Relaxed point defects in Mo3W3Si10Ge2 (Cmmm)

Each is one defect in a periodic cell, named by the atoms that it adds and removes. Nearby atoms may have rearranged, and its site needn't be the most stable one. Unless it was free, the lattice is the bulk crystal's, which may come from another functional.

One interstitial H atom (Ge4HMo6Si20W6), relaxed in r2SCAN with the lattice free:
37
Lattice="-4.5794 0.0021 -4.5791 -4.5746 0.0005 4.5744 -2.2919 11.8096 -0.0032" pbc="T T T"
H -5.77 8.803 -3.45
W -2.307 0.006 -2.287
Si -4.593 1.309 -2.294
Si -6.885 2.631 -2.29
W -4.596 3.922 -2.29
Si -6.886 5.191 -2.29
Si -4.588 6.609 -2.28
W -6.894 7.909 -2.284
Si -6.905 10.556 -2.275
Si -4.51 9.241 -2.201
Si -2.409 9.264 -0.102
Mo -4.597 0.016 -0.003
Mo -0.02 0.004 -0.001
Si -6.888 1.307 0.002
Si -2.303 1.308 -0.004
Si -9.173 2.611 -0.004
Si -4.596 2.61 -0.001
Mo -6.885 3.891 0
Mo -2.308 3.892 0
Ge -9.175 5.222 -0.003
Ge -4.6 5.221 0.002
Ge -6.887 6.594 -0.003
Ge -2.315 6.586 -0.006
Mo -9.165 7.941 -0.012
Mo -4.598 7.945 0
Si -6.887 9.225 -0.004
Si -9.159 10.557 -0.021
Si -4.627 10.562 0.022
W -2.304 0.017 2.29
Si -4.598 1.31 2.291
Si -6.883 2.628 2.287
W -4.595 3.919 2.287
Si -6.882 5.192 2.285
Si -4.595 6.62 2.289
W -6.883 7.914 2.284
Si -4.596 9.206 2.286
Si -6.86 10.56 2.254
